Relaxed structures from a DFT study of B on Si's site next to F on C's site in SiC (P63mc); 4H polytype

They can include metastable forms, forms that only their symmetry keeps from distorting, and reference structures, such as a clean host or a free molecule. Many lattices were held, and may come from another functional. Learned potentials proposed many of the starting structures, and made any amorphous part.

A supercell with the defect (1 B, 47 C, 1 F and 47 Si atoms), relaxed in r2SCAN:
96
Lattice="9.2337 5.3311 0 -9.2337 5.3311 0 0 5.3311 10.0772" pbc="T T T"
Si -3.085 5.332 0
Si 0.016 5.328 0.009
Si 3.078 5.335 0.006
Si 1.551 7.994 0.022
Si 0.003 10.664 0.013
C -1.547 2.669 1.881
C 1.535 2.666 1.894
C -6.161 5.333 1.889
C -3.097 5.339 1.878
C 0.015 5.335 1.883
C 3.078 5.334 1.9
C 6.15 5.314 1.857
C -4.617 8.002 1.882
C -1.564 8.005 1.873
C 1.541 7.995 1.909
C 4.601 8.004 1.869
C -0.004 10.665 1.903
Si 0.001 1.776 2.51
Si -4.622 4.443 2.516
Si 1.542 4.444 2.529
Si 4.618 4.442 2.521
Si -1.546 4.476 2.468
Si -6.155 7.11 2.518
Si -3.087 7.108 2.524
Si -0.01 7.112 2.515
Si 3.081 7.111 2.535
Si 6.123 7.092 2.459
Si -1.546 9.772 2.518
Si 1.538 9.775 2.528
C -1.551 4.482 4.337
C 6.113 7.094 4.33
C 1.544 4.443 4.423
C -6.159 7.111 4.415
C -3.085 7.094 4.429
C -0.006 7.096 4.418
C 3.087 7.116 4.435
C -4.605 9.779 4.422
C -1.54 9.768 4.417
C 1.535 9.775 4.421
C 4.607 9.775 4.406
C -0.021 12.451 4.428
Si 7.63 8.031 4.746
Si -0.01 5.308 5.04
Si 3.089 5.337 5.049
Si -7.693 8.003 5.049
Si -4.613 8.003 5.043
Si -1.544 7.985 5.046
Si 1.533 7.989 5.042
Si -3.063 10.681 5.039
Si -0.006 10.657 5.049
Si 3.074 10.664 5.041
Si -3.1 5.31 5.064
Si 4.623 8.023 5.065
F 7.266 8.234 6.327
C -0.041 5.22 6.934
C -4.588 8.018 6.929
C -1.537 7.959 6.932
C 1.532 7.959 6.929
C 0.044 10.626 6.931
C -6.124 10.678 6.933
C 3.085 10.658 6.927
C -3.004 10.754 6.934
C 1.593 13.307 6.93
C 4.681 8.095 6.983
C 6.105 10.554 6.982
Si -1.569 6.146 7.569
Si 1.524 6.169 7.558
Si -6.127 8.897 7.558
Si -3.043 8.922 7.554
Si 0.006 8.853 7.558
Si 3.066 8.884 7.564
Si 1.569 11.536 7.556
Si -4.572 11.616 7.57
Si -1.387 11.597 7.648
Si 4.614 11.56 7.561
B 5.764 9.109 7.688
Si 0.035 14.061 7.652
C 6.112 8.907 9.299
C -3.077 8.893 9.448
C -1.537 6.213 9.458
C 1.534 6.216 9.454
C -6.159 8.892 9.45
C 0 8.884 9.452
C 3.063 8.89 9.46
C -1.533 11.538 9.507
C -4.616 11.556 9.457
C 1.543 11.555 9.453
C 4.608 11.563 9.453
C 0.015 14.218 9.515
Si 6.151 10.653 10.042
Si -1.567 13.342 10.032
Si -4.623 8.006 10.062
Si -1.539 7.996 10.062
Si 1.534 7.995 10.076
Si 4.617 8.003 10.056
Si -6.156 10.665 10.073

A supercell with the defect (1 B, 47 C, 1 F and 47 Si atoms), relaxed in HSE06:
96
Lattice="9.2337 5.3311 0 -9.2337 5.3311 0 0 5.3311 10.0772" pbc="T T T"
Si -3.085 5.333 -0.001
Si 0.015 5.329 0.008
Si 3.077 5.335 0.005
Si 1.55 7.994 0.022
Si 0.003 10.664 0.012
C -1.548 2.669 1.883
C 1.535 2.666 1.894
C -6.161 5.333 1.889
C -3.098 5.339 1.877
C 0.015 5.336 1.883
C 3.078 5.334 1.9
C 6.15 5.313 1.857
C -4.617 8.003 1.882
C -1.565 8.006 1.874
C 1.54 7.995 1.91
C 4.601 8.004 1.868
C -0.005 10.665 1.903
Si 0.002 1.776 2.51
Si -4.622 4.443 2.516
Si 1.542 4.444 2.529
Si 4.618 4.442 2.521
Si -1.546 4.476 2.468
Si -6.155 7.11 2.518
Si -3.088 7.108 2.525
Si -0.01 7.112 2.515
Si 3.081 7.111 2.536
Si 6.122 7.092 2.458
Si -1.547 9.772 2.518
Si 1.538 9.775 2.528
C -1.552 4.483 4.336
C 6.111 7.093 4.33
C 1.544 4.443 4.423
C -6.158 7.111 4.415
C -3.085 7.094 4.43
C -0.006 7.095 4.419
C 3.087 7.116 4.436
C -4.605 9.779 4.423
C -1.54 9.768 4.418
C 1.535 9.775 4.421
C 4.607 9.775 4.405
C -0.02 12.45 4.427
Si 7.63 8.031 4.743
Si -0.01 5.307 5.04
Si 3.089 5.337 5.049
Si -7.693 8.003 5.049
Si -4.614 8.003 5.043
Si -1.544 7.984 5.046
Si 1.533 7.989 5.042
Si -3.063 10.681 5.04
Si -0.006 10.657 5.048
Si 3.074 10.664 5.041
Si -3.101 5.31 5.064
Si 4.623 8.024 5.065
F 7.269 8.232 6.324
C -0.041 5.215 6.935
C -4.586 8.019 6.93
C -1.537 7.958 6.933
C 1.533 7.958 6.93
C 0.045 10.626 6.932
C -6.122 10.679 6.934
C 3.085 10.658 6.927
C -3 10.757 6.936
C 1.594 13.307 6.93
C 4.683 8.096 6.983
C 6.105 10.552 6.983
Si -1.569 6.146 7.57
Si 1.523 6.167 7.558
Si -6.127 8.897 7.558
Si -3.042 8.924 7.554
Si 0.006 8.853 7.558
Si 3.066 8.884 7.564
Si 1.569 11.536 7.556
Si -4.571 11.616 7.57
Si -1.383 11.603 7.648
Si 4.614 11.56 7.562
B 5.763 9.11 7.688
Si 0.033 14.054 7.652
C 6.112 8.908 9.297
C -3.077 8.894 9.448
C -1.537 6.214 9.459
C 1.533 6.216 9.454
C -6.159 8.893 9.45
C -0.001 8.885 9.453
C 3.063 8.89 9.46
C -1.533 11.539 9.507
C -4.616 11.557 9.457
C 1.543 11.556 9.453
C 4.608 11.563 9.453
C 0.014 14.217 9.515
Si 6.151 10.653 10.041
Si -1.568 13.343 10.034
Si -4.623 8.007 10.061
Si -1.539 7.996 10.062
Si 1.534 7.995 10.075
Si 4.617 8.004 10.055
Si -6.156 10.666 10.073

A supercell with the defect (1 B, 47 C, 1 F and 47 Si atoms), relaxed in PBEsol:
96
Lattice="9.2337 5.3311 0 -9.2337 5.3311 0 0 5.3311 10.0772" pbc="T T T"
Si -3.087 5.332 0
Si 0.014 5.329 0.007
Si 3.077 5.335 0.005
Si 1.549 7.994 0.02
Si 0.002 10.667 0.013
C -1.548 2.67 1.885
C 1.535 2.667 1.894
C -6.161 5.333 1.889
C -3.099 5.339 1.879
C 0.014 5.336 1.883
C 3.078 5.335 1.9
C 6.151 5.313 1.857
C -4.617 8.003 1.88
C -1.565 8.005 1.87
C 1.54 7.996 1.908
C 4.601 8.004 1.87
C -0.005 10.665 1.903
Si 0.001 1.776 2.511
Si -4.622 4.443 2.518
Si 1.542 4.445 2.529
Si 4.618 4.442 2.521
Si -1.546 4.475 2.47
Si -6.154 7.11 2.517
Si -3.088 7.107 2.526
Si -0.012 7.113 2.513
Si 3.081 7.111 2.536
Si 6.124 7.092 2.46
Si -1.547 9.772 2.518
Si 1.538 9.775 2.527
C -1.551 4.483 4.344
C 6.112 7.093 4.337
C 1.544 4.443 4.422
C -6.157 7.111 4.414
C -3.085 7.092 4.43
C -0.006 7.097 4.416
C 3.088 7.116 4.436
C -4.606 9.778 4.421
C -1.54 9.768 4.417
C 1.536 9.774 4.42
C 4.608 9.775 4.407
C -0.016 12.448 4.427
Si 7.636 8.027 4.748
Si -0.009 5.312 5.04
Si 3.088 5.337 5.048
Si -7.692 8.003 5.047
Si -4.613 8.001 5.043
Si -1.544 7.985 5.046
Si 1.534 7.99 5.042
Si -3.065 10.678 5.04
Si -0.005 10.656 5.047
Si 3.075 10.664 5.041
Si -3.1 5.311 5.069
Si 4.623 8.023 5.07
F 7.29 8.221 6.361
C -0.038 5.226 6.934
C -4.587 8.016 6.929
C -1.538 7.959 6.933
C 1.534 7.959 6.93
C 0.041 10.627 6.93
C -6.124 10.678 6.933
C -3.008 10.748 6.934
C 3.085 10.658 6.926
C 1.59 13.309 6.927
C 4.69 8.096 6.985
C 6.109 10.546 6.984
Si -1.57 6.15 7.568
Si 1.524 6.17 7.558
Si -6.128 8.897 7.558
Si -3.045 8.921 7.554
Si 0.006 8.854 7.558
Si 3.069 8.884 7.564
Si 1.566 11.537 7.555
Si -4.576 11.615 7.568
Si -1.403 11.584 7.641
Si 4.615 11.557 7.561
Si 0.038 14.081 7.645
B 5.771 9.106 7.685
C 6.113 8.907 9.289
C -6.16 8.893 9.449
C -3.078 8.893 9.448
C -1.537 6.216 9.458
C 1.533 6.218 9.454
C -0.001 8.886 9.452
C 3.064 8.89 9.459
C -1.536 11.54 9.504
C -4.618 11.556 9.456
C 1.542 11.556 9.451
C 4.608 11.562 9.453
C 0.012 14.219 9.511
Si 6.151 10.652 10.04
Si -1.573 13.346 10.029
Si -4.624 8.006 10.062
Si -1.54 7.997 10.063
Si 1.534 7.996 10.075
Si 4.619 8.004 10.054
Si -6.157 10.666 10.072

A supercell with the defect (1 B, 47 C, 1 F and 47 Si atoms), relaxed in RPBE:
96
Lattice="9.2337 5.3311 0 -9.2337 5.3311 0 0 5.3311 10.0772" pbc="T T T"
Si -3.087 5.332 0
Si 0.015 5.329 0.007
Si 3.077 5.335 0.005
Si 1.55 7.994 0.021
Si 0.002 10.666 0.013
C -1.548 2.669 1.885
C 1.536 2.667 1.893
C -6.162 5.334 1.889
C -3.099 5.34 1.878
C 0.015 5.336 1.884
C 3.078 5.335 1.9
C 6.15 5.313 1.856
C -4.617 8.003 1.881
C -1.565 8.006 1.872
C 1.54 7.995 1.91
C 4.6 8.004 1.869
C -0.005 10.665 1.903
Si 0.002 1.776 2.51
Si -4.623 4.443 2.517
Si 1.542 4.445 2.529
Si 4.618 4.442 2.522
Si -1.547 4.477 2.468
Si -6.154 7.11 2.517
Si -3.088 7.108 2.526
Si -0.012 7.113 2.515
Si 3.08 7.111 2.536
Si 6.122 7.091 2.458
Si -1.547 9.772 2.519
Si 1.538 9.775 2.527
C -1.551 4.485 4.341
C 6.11 7.092 4.333
C 1.544 4.443 4.422
C -6.157 7.111 4.414
C -3.085 7.093 4.43
C -0.007 7.096 4.418
C 3.087 7.116 4.436
C -4.605 9.778 4.422
C -1.54 9.768 4.417
C 1.535 9.774 4.421
C 4.607 9.775 4.406
C -0.016 12.448 4.426
Si 7.635 8.027 4.736
Si -0.009 5.31 5.042
Si 3.089 5.337 5.049
Si -7.692 8.003 5.047
Si -4.614 8.002 5.043
Si -1.544 7.985 5.047
Si 1.533 7.99 5.042
Si -3.064 10.68 5.042
Si -0.006 10.656 5.047
Si 3.074 10.664 5.041
Si -3.101 5.312 5.067
Si 4.622 8.023 5.068
F 7.292 8.219 6.353
C -0.041 5.216 6.936
C -4.586 8.018 6.93
C -1.538 7.958 6.933
C 1.533 7.957 6.93
C 0.042 10.627 6.93
C -6.123 10.679 6.934
C 3.085 10.657 6.926
C -3.001 10.755 6.936
C 1.591 13.308 6.927
C 4.688 8.095 6.984
C 6.108 10.548 6.984
Si -1.569 6.148 7.569
Si 1.522 6.167 7.558
Si -6.129 8.897 7.558
Si -3.042 8.925 7.554
Si 0.005 8.854 7.558
Si 3.068 8.883 7.563
Si 1.567 11.537 7.555
Si -4.574 11.615 7.569
Si -1.389 11.603 7.646
Si 4.615 11.559 7.561
B 5.766 9.108 7.688
Si 0.03 14.061 7.65
C 6.114 8.906 9.291
C -6.161 8.893 9.449
C -3.078 8.893 9.447
C -1.537 6.215 9.458
C 1.533 6.217 9.453
C -0.001 8.886 9.452
C 3.064 8.89 9.459
C -1.536 11.54 9.507
C -4.618 11.556 9.456
C 1.542 11.556 9.452
C 4.608 11.562 9.453
C 0.012 14.219 9.515
Si 6.152 10.652 10.04
Si -1.571 13.345 10.031
Si -4.624 8.006 10.061
Si -1.54 7.997 10.062
Si 1.534 7.995 10.075
Si 4.619 8.004 10.054
Si -6.157 10.666 10.072
